Relaxed structures from a DFT study of F on O's site in amorphous In-Ga oxide (In:Ga = 1:1)

They can include metastable forms and reference structures, such as a clean host or a free molecule. Learned potentials proposed many of the starting structures, and made any amorphous part.

A periodic cell (FGa36In36O107, charge -1), relaxed in HSE06:
180
Lattice="13.2129 0 0 0 13.2129 0 0 0 13.2129" pbc="T T T"
O 13.014 3.24 0.084
O 2.774 7.902 0.09
O 1.993 10.989 0.052
O 5.802 0.214 0.201
In 8.216 8.383 0.184
Ga 12.999 5.054 0.286
O 8.961 12.033 0.275
Ga 12.662 13.166 0.416
O 2.817 0.928 0.535
In 4.649 2.098 0.549
O 6.316 3.6 0.582
O 10.164 7.562 0.746
O 11.211 1.066 0.803
Ga 2.822 6.249 0.87
In 13.21 10.196 0.918
O 6.731 7.208 1.099
In 3.151 9.633 1.177
In 9.996 5.554 1.353
O 1.23 5.621 1.46
Ga 2.399 12.565 1.453
O 3.499 3.492 1.717
O 0.537 12.299 1.721
Ga 6.706 0.188 1.799
O 8.227 1.343 1.756
O 4.441 6.026 1.836
In 11.88 2.756 1.909
O 11.847 4.842 1.907
O 8.893 9.584 1.862
Ga 8.925 11.414 1.997
O 3.745 11.501 2.121
O 0.23 1.512 2.254
In 7.304 3.314 2.418
Ga 10.377 8.599 2.37
O 1.373 9.405 2.37
O 8.331 5.118 2.458
Ga 5.562 7.434 2.497
O 4.578 8.931 2.493
O 11.862 9.585 2.535
O 5.566 1.436 2.573
In 2.003 2.443 2.598
O 7.264 11.977 2.813
O 10.089 12.359 3.073
Ga 4.149 4.449 3.188
O 2.545 0.463 3.299
Ga 1.003 5.481 3.305
O 10.092 7.093 3.359
In 9.266 0.961 3.707
O 10.777 2.417 3.653
O 0.692 3.727 3.719
O 5.855 4.192 3.735
In 0.459 0.168 3.778
In 4.496 10.592 3.786
O 2.805 5.532 3.931
O 0.047 6.843 3.952
In 0.141 9.078 4.018
O 6.361 7.11 4.111
In 4.404 0.983 4.242
O 8.181 2.699 4.221
In 8.27 6.301 4.192
O 3.421 2.855 4.38
F 9.078 10.125 4.603
O 0.102 11.626 4.653
O 6.146 9.797 4.782
In 11.464 6.419 4.918
In 10.988 11.623 4.959
In 7.254 11.565 5.064
O 5.156 12.408 5.054
Ga 10.432 3.375 5.226
O 9.716 5.115 5.171
O 3.845 7.662 5.28
O 11.726 8.566 5.308
O 8.43 0.009 5.419
O 0.168 1.438 5.483
In 6.764 3.417 5.492
Ga 5.633 8.177 5.483
Ga 0.4 3.293 5.588
O 3.481 10.348 5.554
O 12.053 4.329 5.704
Ga 2.937 5.984 5.745
O 8.602 7.686 5.915
O 1.002 9.624 5.964
O 5.178 2.109 6.107
Ga 3.572 3.216 6.244
Ga 2.643 8.775 6.212
O 1.911 4.192 6.341
O 7.257 5.269 6.339
Ga 0.902 11.453 6.332
O 10.357 1.882 6.408
Ga 9.003 9.378 6.353
O 1.639 7.003 6.534
O 4.359 4.977 6.582
Ga 4.187 11.725 6.639
O 2.427 12.48 6.749
O 7.834 10.639 6.886
Ga 8.905 0.715 7.146
O 7.566 2.275 7.075
Ga 11.896 8.449 7.124
In 12.133 0.984 7.236
O 11.274 6.649 7.154
In 9.128 6.228 7.269
O 5.684 7.669 7.302
Ga 5.845 5.839 7.38
O 10.447 9.596 7.522
O 13.05 12.288 7.601
Ga 5.986 1.241 7.696
O 13.081 2.947 7.707
O 4.59 0.033 7.835
O 3.029 2.338 7.836
O 9.802 4.406 7.916
O 5.04 10.635 7.859
O 10.28 12.822 7.915
In 11.858 4.67 7.992
O 3.018 8.502 8.028
Ga 2.831 0.509 8.114
O 7.316 13.143 8.133
Ga 1.401 7.409 8.348
O 13.183 8.627 8.364
In 1.646 3.734 8.59
Ga 4.707 8.982 8.616
Ga 10.325 11.129 8.635
In 8.164 3.459 8.695
O 0.523 5.582 8.745
In 6.899 11.126 8.766
O 6.411 4.989 8.955
O 9.057 1.643 9.129
O 8.377 7.003 9.072
O 6.165 2.173 9.389
O 12.184 1.014 9.544
O 1.863 0.299 9.609
O 6.316 9.177 9.645
O 8.827 10.63 9.602
In 0.065 12.396 9.738
O 3.246 4.713 9.837
O 11.595 10.994 10.025
Ga 10.472 1.11 10.112
In 5.035 3.71 10.173
In 7.55 0.639 10.3
O 11.877 4.443 10.266
O 1.426 7.462 10.259
O 1.106 10.723 10.348
Ga 7.634 5.868 10.385
In 8.41 8.704 10.365
O 3.865 9.21 10.437
Ga 13.087 5.977 10.518
In 12.986 9.161 10.456
O 8.738 4.328 10.576
O 11.851 7.362 10.559
O 1.448 2.888 10.662
O 6.492 12.174 10.682
O 9.622 13.063 11.141
In 3.166 7.344 11.309
In 12.775 2.433 11.382
In 2.86 10.843 11.351
O 3.778 12.691 11.37
O 10.692 2.385 11.499
Ga 2.471 4.231 11.528
Ga 10.414 4.31 11.516
O 6.398 4.705 11.505
Ga 5.609 9.158 11.471
In 2.413 1.021 11.576
O 8.172 6.965 11.739
O 5.219 7.33 11.684
O 3.864 2.729 11.806
O 9.976 9.105 11.816
O 0.929 5.347 11.928
In 10.235 11.169 11.895
O 7.82 1.806 12.014
O 0.338 0.533 12.054
O 7.303 9.584 12.056
Ga 5.381 12.165 12.143
Ga 11.226 7.722 12.327
Ga 7.681 3.582 12.372
O 3.52 5.417 12.553
O 11.407 5.721 12.609
O 12.738 8.796 12.608
O 4.744 10.456 12.579
In 9.373 0.872 13.118
O 9.288 4.127 13.123
In 5.664 5.839 13.121
O 11.917 11.554 13.079
